Relaxed structures: amorphous Ge40S33Te27

A learned potential made each cell by melting and quenching, and DFT then relaxed it at 0 K.

A cell of the glass, with its volume free (Ge40S33Te27), relaxed in r2SCAN+rVV10:
100
Lattice="14.1639 0 0 0 14.1639 0 0 0 14.1639" pbc="T T T"
Te 12.666 9.557 0.19
Ge 11.24 3.271 0.28
Ge 13.182 12.186 0.72
Te 6.182 11.945 1.03
S 6.022 5.118 1.394
S 12.27 4.847 1.549
Te 8.995 8.003 1.475
Ge 4.028 13.324 1.489
S 10.924 1.466 1.561
S 0.965 2.351 1.562
Te 2.243 11.443 1.65
Ge 3.097 3.351 1.703
Ge 8.163 5.552 1.712
S 7.437 1.538 1.809
Te 3.716 7.942 2.199
Ge 12.533 8.121 2.559
Ge 13.837 3.715 2.695
S 0.571 8.887 2.894
S 13.033 12.694 2.972
Ge 6.104 9.149 3.249
Ge 4.9 5.733 3.43
Ge 10.436 2.365 3.552
Ge 6.445 1.938 3.718
Ge 9.016 4.451 3.748
Ge 0.922 12.237 3.717
Ge 3.924 0.004 3.811
S 4.15 2.276 3.816
S 0.93 5.165 3.843
S 11.421 9.763 3.817
Ge 9.702 8.407 3.959
S 12.735 2.342 4.205
S 6.53 7.116 4.293
S 9.761 0.591 4.711
S 1.868 14.067 4.675
S 7.181 3.722 4.865
S 8.256 9.931 4.902
S 4.853 10.545 4.897
Te 6.261 13.785 4.96
Ge 0.933 8.877 5.056
Te 10.316 6.152 5.159
S 2.855 7.719 5.563
S 0.903 11.037 5.656
Ge 0.174 5.285 5.974
Ge 12.888 3.295 6.316
Te 13.356 7.621 6.533
Ge 4.223 9.249 6.538
S 10.761 3.355 6.888
Ge 10.037 1.101 6.972
Ge 7.637 9.372 6.973
S 14.074 1.672 7.293
Ge 5.156 3.213 7.396
Te 2.238 4.976 7.536
S 5.93 8.026 7.464
S 11.256 11.54 7.504
S 7.942 5.212 7.716
Te 3.637 0.937 7.832
S 9.551 8.571 7.928
Te 7.319 1.434 7.964
Te 6.98 11.662 8.009
Ge 11.989 13.646 8.288
Ge 1.668 2.571 8.366
Te 2.955 10.613 8.419
Ge 13.034 10.432 8.805
Ge 8.984 6.693 9
Ge 7.817 3.579 9.281
S 12.772 4.721 9.326
Te 0.28 12.763 9.371
Ge 9.838 11.307 9.467
Te 5.381 4.044 10.144
Ge 10.782 5.354 10.087
S 4.143 7.236 10.238
S 10.662 13.583 10.314
Ge 2.621 8.903 10.393
Ge 6.369 10.736 10.4
Ge 4.473 1.408 10.483
S 9.669 3.407 10.508
Te 0.229 7.91 10.708
S 11.686 10.304 10.837
S 7.916 7.048 10.923
Ge 6.019 8.29 10.934
Te 1.846 2.28 10.966
Ge 1.798 5.259 10.96
Te 4.582 12.443 11.191
Ge 13.51 4.706 11.559
S 7.988 11.226 11.903
Ge 11.784 12.346 11.866
Te 11.646 6.483 12.276
Te 0.145 12.824 12.327
Te 7.865 0.908 12.388
Te 12.665 2.348 12.525
Ge 6.655 12.873 12.802
Te 2.658 9.738 12.94
S 6.124 8.178 13.197
Te 2.847 5.35 13.448
Ge 0.586 7.969 13.48
Te 8.962 4.388 13.682
Ge 4.061 7.653 13.842
Te 3.885 1.297 14.117
Ge 6.547 2.655 14.074
Te 10.641 12.723 14.115

A cell of the glass, with its volume free (Ge40S33Te27), relaxed in r2SCAN+rVV10:
100
Lattice="14.3645 0 0 0 14.3645 0 0 0 14.3645" pbc="T T T"
S 5.833 4.562 0.109
Ge 7.328 10.987 0.129
Ge 0.163 11.741 0.173
Ge 14.024 2.469 0.259
Ge 8.029 7.692 0.31
Ge 11.42 5.222 0.382
S 9.215 9.555 0.601
Te 8.611 13.651 0.805
S 12.728 0.752 1.046
Ge 13.301 8.5 1.063
S 12.768 10.74 1.143
Te 9.715 3.452 1.635
Ge 1.909 5.727 1.643
S 1.362 12.84 1.758
Te 13.635 4.451 1.857
Ge 6.006 5.434 2.14
Te 1.279 8.373 2.105
S 7.849 6.702 2.318
Te 5.177 1.309 2.372
S 4.356 6.894 2.438
Te 11.49 7.222 2.411
Te 5.873 10.489 2.367
Ge 14.102 14.173 2.544
Ge 10.86 10.01 3.148
Ge 7.253 14.335 3.099
Te 10.204 12.789 3.328
S 0.796 1.453 3.623
Ge 5.606 3.516 3.666
Ge 6.596 12.17 4.137
Ge 12.604 13.08 4.192
Te 3.304 3.878 4.657
Ge 3.594 6.618 4.657
Te 14.273 6.553 4.804
Te 9.059 8.872 4.842
S 12.006 3.354 4.983
Te 8.454 0.969 5.211
Te 12.873 10.633 5.183
Te 4.252 12.439 5.232
Ge 13.706 1.909 5.291
Ge 7.09 3.146 5.578
Te 8.959 4.909 5.835
S 5.68 6.969 5.791
Ge 8.188 11.092 5.872
S 2.522 9.418 5.988
S 12.798 14.36 6.029
Ge 13.223 4.692 6.346
S 2.266 0.7 6.593
Ge 1.288 7.701 6.667
Ge 4.596 0.49 6.857
S 0.345 3.079 6.915
S 9.613 12.534 6.933
S 0.923 11.924 7.344
Ge 11.424 11.308 7.358
Te 5.214 3.424 7.518
Ge 9.225 8.188 7.612
S 7.356 9.782 7.611
S 2.729 6.223 7.693
Ge 4.707 7.517 7.695
Ge 5.332 11.865 7.677
Ge 3.837 9.836 7.846
Ge 10.009 3.944 8.021
S 14.016 8.461 8.014
S 10.896 1.87 8.272
Ge 1.72 13.822 8.321
Te 11.906 5.657 8.39
S 10.899 9.551 8.572
Ge 0.673 10.255 8.822
S 7.645 0.704 9.136
Ge 12.568 12.617 9.246
Ge 6.938 2.837 9.369
Te 4.067 13.64 9.401
S 8.535 4.412 9.611
Te 14.091 0.334 9.728
S 2.585 9.724 9.768
Ge 7.828 10.943 9.766
Ge 9.712 0.943 9.951
Te 5.433 6.412 9.999
Ge 2.546 6.314 10.206
S 2.254 3.993 10.273
S 13.616 10.899 10.459
S 5.57 10.556 10.571
S 8.479 8.845 10.773
Te 10.625 13.085 10.91
S 5.92 2.96 11.336
Ge 6.341 8.619 11.278
Ge 1.075 12.292 11.577
S 9.724 2.12 11.854
Ge 0.526 8.389 12.2
Te 13.193 3.426 12.298
Ge 1.383 4.026 12.324
Ge 7.608 2.162 12.63
Te 8.937 6.096 12.812
S 13.902 13.208 13.012
Te 6.693 14.185 13.165
Te 2.22 6.361 13.326
S 12.963 7.885 13.318
S 1.532 10.427 13.318
Te 5.658 8.457 13.805
Te 2.192 2.164 13.978
Ge 8.014 4.02 14.168

A cell of the glass, with its volume free (Ge40S33Te27), relaxed in r2SCAN+rVV10:
100
Lattice="14.1948 0 0 0 14.1948 0 0 0 14.1948" pbc="T T T"
S 4.342 3.395 0.18
S 12.263 0.674 0.291
Ge 7.76 6.428 0.251
Te 4.105 8.312 0.334
Ge 5.789 10.234 0.461
S 0.705 5.354 1.022
Ge 7.173 13.155 0.984
Ge 3.394 13.283 0.984
Te 10.961 11.726 1.223
Ge 8.983 9.972 1.565
S 7.735 4.586 1.665
Te 0.589 9.141 1.743
S 1.368 1.738 1.773
Ge 13.171 6.807 1.805
S 9.803 7.894 2.082
Ge 5.729 5.469 2.324
Te 5.69 0.679 2.422
Ge 11.621 1.137 2.387
Ge 0.432 3.672 2.379
Ge 13.618 11.547 2.411
Ge 9.523 13.66 2.632
Te 6.746 10.536 2.92
S 12.408 3.308 3.008
Te 3.28 11.4 3.061
S 13.153 0.25 3.897
S 13.293 6.678 4.188
Ge 9.155 7.572 4.207
Ge 4.517 13.409 4.233
Te 5.045 3.524 4.271
S 1.55 3.914 4.316
Te 7.589 2.492 4.501
S 12.992 10.954 4.614
Te 6.74 6.732 4.737
S 9.823 13.038 4.821
S 10.277 5.811 4.96
S 9.484 9.619 5.06
Ge 12.01 12.869 5.107
Ge 0.798 5.856 5.234
Ge 12.873 2.365 5.274
Te 2.278 0.411 5.373
S 10.55 2.458 5.402
S 2.634 7.176 5.443
Ge 8.365 4.76 5.565
Te 6.12 13.14 6.233
Te 1.852 12.091 6.481
Te 5.065 9.241 6.649
Ge 3.977 4.282 6.723
Ge 9.843 9.292 7.239
S 12.568 13.635 7.16
S 11.878 8.401 7.359
Ge 4.378 11.629 7.401
Ge 9.976 2.577 7.548
Ge 2.215 2.126 7.699
S 4.635 2.15 7.718
Ge 2.184 7.262 7.653
S 8.517 4.258 7.783
Te 0.207 5.562 7.762
S 5.57 5.626 7.841
S 1.471 9.395 7.885
S 8.982 0.605 7.976
S 8.425 7.843 8.205
Ge 10.74 13.506 8.489
S 11.798 3.001 8.728
Ge 6.679 9.144 8.703
Ge 9.812 11.249 8.721
Ge 1.652 12.808 9.114
Ge 3.999 6.499 9.19
S 1.226 0.746 9.317
Ge 12.323 8.606 9.532
Te 7.354 11.58 9.467
Ge 5.551 3.326 9.587
Ge 0.393 9.502 9.852
Te 3.976 12.066 9.947
S 14.164 11.702 10.089
Te 3.08 4.367 10.433
Te 5.292 8.211 10.696
Ge 11.025 2.331 10.752
S 8.826 2.661 10.843
Te 10.77 10.192 10.879
Te 11.517 13.971 10.935
S 9.991 5.762 11.063
Ge 11.985 6.748 11.071
S 13.584 5.208 11.203
Te 5.326 1.122 11.341
Ge 8.142 0.465 11.373
Te 1.491 8.088 11.694
Te 6.632 5.158 12.141
Ge 12.504 3.58 12.31
S 0.297 2.528 12.531
Ge 4.023 5.316 13.033
Ge 6.121 2.795 13.171
Te 7.996 9.913 13.312
Ge 10.059 5.956 13.354
Te 11.812 7.989 13.365
Te 1.298 12.873 13.452
Ge 2.039 9.884 13.671
S 5.083 12.233 13.819
Ge 0.267 0.987 14.139
Te 8.164 1.351 14.063
S 11.32 4.189 14.108

A cell of the glass, with its volume free (Ge40S33Te27), relaxed in r2SCAN+rVV10:
100
Lattice="14.1849 0 0 0 14.1849 0 0 0 14.1849" pbc="T T T"
S 11.39 4.137 0.107
S 2.366 13.326 0.553
Ge 7.69 14.152 0.614
Ge 3.05 6.368 0.777
S 5.298 6.823 0.952
S 1.184 10.016 1.027
Te 12.979 12.566 0.967
Ge 6.801 10.997 1.354
S 0.422 2.264 1.454
Te 6.855 2.317 1.487
Ge 2.546 2.868 1.929
Ge 1.535 7.974 2.021
Te 13.478 6.696 2.141
Ge 12.283 8.98 2.089
Ge 1.196 12.14 2.075
Ge 12.044 3.792 2.261
Te 9.779 8.338 2.308
S 2.669 5.027 2.557
Te 8.61 12.768 2.639
Te 11.091 1.27 2.674
Te 4.524 11.621 3.015
S 9.797 4.585 3.232
Ge 5.022 7.154 3.594
S 3.392 1.715 3.654
S 6.212 5.145 3.798
S 12.42 10.349 3.905
S 6.772 8.614 4.002
Ge 6.302 13.571 4.001
S 0.048 0.116 4.135
Ge 10.186 2.778 4.533
Ge 9.572 6.543 4.559
Te 1.908 8.402 4.608
Ge 1.235 12.464 4.595
Te 0.147 3.92 4.8
Ge 5.613 10.272 4.942
S 8.259 1.753 5.012
Ge 0.118 10.273 5.085
Ge 2.349 2.604 5.481
S 11.67 6.44 5.592
S 11.23 12.97 5.686
Ge 12.858 0.311 5.9
Ge 5.71 4.734 5.918
S 2.979 13.082 5.863
Ge 12.276 2.715 5.964
Te 7.158 11.986 6.082
S 3.525 4.32 6.428
Ge 7.297 2.982 6.641
Te 9.575 9.689 6.593
Te 3.833 9.643 6.773
Ge 2.029 0.603 7.045
Ge 11.394 11.44 7.347
Te 6.228 6.806 7.441
Ge 10.655 7.355 7.37
S 9.066 3.883 7.646
Te 13.7 10.173 7.6
Te 6.279 0.859 7.66
S 14.141 14.161 7.701
Ge 14.1 4.939 7.922
S 12.394 3.354 8.067
Ge 8.617 6.04 8.142
Te 2.448 7.161 8.701
Te 5.418 10.38 8.986
S 11.165 12.747 9.168
Te 12.415 6.96 9.321
Te 2.801 0.26 9.501
S 1.036 3.706 9.617
Ge 4.963 1.595 9.772
S 10.081 9.387 10.03
Ge 3.964 8.621 10.234
Te 5.049 4.122 10.323
Ge 2.628 5.08 10.272
S 8.474 6.324 10.398
Ge 8.089 0.393 10.534
Ge 9.904 11.504 10.571
S 7.845 12.251 10.666
Te 10.878 3.399 10.903
Ge 10.612 5.982 10.982
Te 1.051 11.535 11.349
S 5.928 0.559 11.475
Ge 11.922 9.407 11.509
S 5.014 7.125 11.595
Te 13.805 1.084 12.02
Ge 2.548 9.513 12.027
S 1.028 7.918 12.518
Ge 2.088 5.899 12.645
S 10.949 11.377 12.555
S 11.097 7.233 12.828
Te 9.706 0.389 13.149
S 0.147 4.842 13.139
Te 7.925 9.249 13.091
Ge 9.807 3.007 13.224
Ge 0.607 13.221 13.311
Te 7.319 3.749 13.383
Ge 5.559 8.367 13.389
Ge 0.897 2.776 13.49
S 4.067 10.009 13.649
Te 3.532 2.606 13.726
S 6.196 12.723 14.047
Ge 9.081 6.955 14.125
Ge 13.181 10.019 14.167

A cell of the glass, with its volume free (Ge40S33Te27), relaxed in r2SCAN+rVV10:
100
Lattice="14.2176 0 0 0 14.2176 0 0 0 14.2176" pbc="T T T"
Te 6.175 6.126 0.013
Ge 13.011 0.724 0.46
S 9.008 13.535 0.534
Ge 5.44 1.335 0.595
S 11.313 2.161 0.89
Te 3.352 2.899 0.924
S 2.56 12.753 0.993
Ge 7.032 12.384 1.245
S 14.046 7.933 1.306
Ge 3.079 8.983 1.377
Ge 8.484 1.465 1.628
S 13.923 4.374 1.74
S 10.912 9.255 1.726
S 13.783 11.263 1.754
Ge 1.746 10.976 2.048
S 10.514 5.623 2.144
Ge 10.433 12.653 2.335
Te 5.296 9.821 2.466
S 13.544 0.368 2.607
Ge 0.472 6.285 2.639
Ge 12.957 9.402 2.647
Te 3.011 6.747 2.839
Te 6.191 0.363 2.899
Ge 11.659 1.487 3.03
Ge 12.265 4.777 3.193
S 7.916 7.703 3.205
Te 7.038 3.973 3.449
Ge 9.535 9.222 3.48
Ge 8.91 5.764 3.701
S 10.045 0.245 3.829
Te 8.408 11.501 3.801
Te 2.522 0.51 3.93
Ge 3.689 2.956 4.308
S 1.954 11.023 4.289
S 13.318 6.354 4.423
S 11.729 3.128 4.531
Ge 4.076 10.386 4.742
Ge 12.561 9.745 5.133
S 12.28 11.969 5.06
Te 4.862 6.447 5.439
S 10.582 8.673 5.38
Te 1.425 3.912 5.627
S 9.339 5.551 5.892
Ge 7.546 4.146 6.034
Te 5.459 12.223 6.091
Ge 3.804 14.213 6.068
Ge 1.433 7.193 6.375
Ge 3.607 8.589 6.423
S 4.745 2.097 6.505
S 12.798 0.839 6.554
Te 8.383 1.769 6.619
Te 7.567 8.98 7.157
Ge 12.606 12.819 7.206
Te 13.666 8.915 7.309
Te 1.008 12.202 7.419
Ge 2.667 2.658 7.474
S 9.01 12.721 7.516
S 12.657 4.357 7.639
Te 5.998 5.65 7.872
Ge 2.336 0.13 8.042
Ge 12.066 2.22 8.158
Te 5.154 8.932 8.521
Ge 8.465 10.872 8.702
Ge 7.052 13.827 8.724
Ge 9.623 2.348 8.828
Ge 3.722 4.44 8.932
Te 1.934 6.503 9.045
Ge 10.851 13.244 9.106
Ge 13.949 4.993 9.393
S 9.339 4.505 9.468
Te 1.093 10.578 10.099
S 6.84 11.64 10.073
Te 3.687 14.047 10.23
Ge 13.115 1.956 10.297
Te 10.537 10.766 10.276
S 13.673 14.048 10.276
S 0.717 3.253 10.402
Te 8.552 0.83 10.667
S 7.469 7.215 10.776
Te 12.579 6.404 11.069
Te 4.402 3.301 11.195
Ge 10.772 4.577 11.269
S 4.285 8.65 11.703
Ge 2.268 12.295 11.696
S 11.548 2.519 11.8
Ge 7.514 5.013 11.857
Ge 8.4 12.014 11.922
Ge 6.347 8.084 12.446
Ge 0.222 13.628 12.393
Te 0.591 9.35 12.593
S 9.572 5.149 13.003
Te 5.53 13.473 13.119
S 2.191 5.935 13.184
Ge 2.765 8.127 13.272
S 0.503 1.409 13.425
Ge 4.07 4.729 13.391
S 12.487 13.133 13.476
Te 7.784 9.901 13.604
Ge 3.724 11.49 13.647
S 7.14 2.485 14.046

A cell of the glass, with its volume free (Ge40S33Te27), relaxed in r2SCAN+rVV10:
100
Lattice="14.1997 0 0 0 14.1997 0 0 0 14.1997" pbc="T T T"
Ge 6.402 2.562 0.181
Ge 7.527 9.826 0.339
Ge 2.508 12.728 0.365
S 5.423 0.588 0.573
S 7.307 11.987 0.784
Te 0.574 8.795 1.217
Ge 9.394 12.669 1.239
Ge 12.875 2.936 1.33
S 1.935 0.592 1.5
Te 0.191 11.528 1.639
S 4.1 11.716 1.818
S 3.627 3.562 1.934
Te 0.303 4.963 1.858
Ge 12.072 5.893 1.886
Ge 3.905 1.338 2.019
S 7.192 3.295 2.145
Ge 7.586 6.793 2.052
S 8.97 0.44 2.249
S 11.011 3.909 2.215
S 8.239 8.91 2.258
Te 13.138 0.622 2.539
S 5.404 6.576 2.599
Ge 5.419 4.357 2.995
S 11.757 7.664 3.23
Te 10.729 11.568 3.183
Ge 10.756 14.184 3.534
Ge 4.113 12.575 3.83
S 4.692 0.64 4.033
Te 8.729 5.415 4.03
Te 1.639 12.831 4.641
Te 3.05 8.992 4.88
Te 1.754 2.627 5.15
Ge 10.573 7.024 5.053
S 5.471 4.089 5.179
Ge 5.83 9.191 5.159
Te 6.093 11.929 5.325
Te 0.233 6.368 5.475
Ge 6.57 6.136 5.641
Te 13.44 10.003 5.647
Te 9.263 9.198 5.731
Te 8.094 1.878 5.797
Ge 10.39 0.716 5.905
Ge 3.21 0.602 6.164
Te 12.634 2.036 6.2
Ge 1.735 10.848 6.523
Ge 1.479 4.491 6.897
Ge 12.161 6.271 6.899
Ge 2.183 7.594 7.033
Te 10.189 12.565 7.104
S 3.33 5.681 7.431
S 13.82 12.995 7.746
Te 8.273 5.534 7.784
Ge 8.248 8.115 7.885
Te 12.476 8.688 7.936
Te 5.712 8.787 7.89
Te 5.02 2.292 8.134
Ge 7.365 1.011 8.152
Ge 13.385 0.864 8.435
Ge 11.608 4.289 8.508
Ge 7.902 12.714 8.591
Ge 5.601 11.407 8.783
Ge 14.161 4.171 8.861
Te 2.166 9.038 9.338
S 0.815 2.089 9.354
Ge 13.29 11.42 9.43
Te 2.829 13.348 9.422
S 8.695 2.25 9.55
S 9.234 9.253 9.557
Ge 11.128 12.914 9.697
S 11.705 0.904 9.871
Ge 14.132 7.703 10.203
Ge 4.159 1.148 10.352
S 0.929 5.508 10.426
S 9.038 12.792 10.57
Te 11.256 5.926 10.796
S 6.565 7.376 11.041
S 6.143 10.97 11.031
Ge 0.937 12.296 10.987
S 6.273 4.1 11.076
Ge 7.635 9.356 11.128
S 6.047 0.329 11.253
Ge 7.349 2.159 11.28
Te 2.827 2.525 12.113
Te 2.42 10.444 12.17
S 12.752 10.197 12.406
Ge 13.44 5.598 12.523
S 0.169 13.656 12.633
Ge 0.369 8.793 12.738
Ge 4.931 3.872 12.834
Te 12.637 2.893 12.923
S 8.989 9.429 12.922
Ge 10.397 4.65 13.127
Ge 6.027 7.122 13.173
S 8.317 2.031 13.292
S 4.155 5.916 13.32
Te 10.87 13.394 13.409
Ge 13.055 12.062 13.593
S 7.777 6.066 14.132
S 11.45 6.617 14.079
S 5.467 9.051 14.146
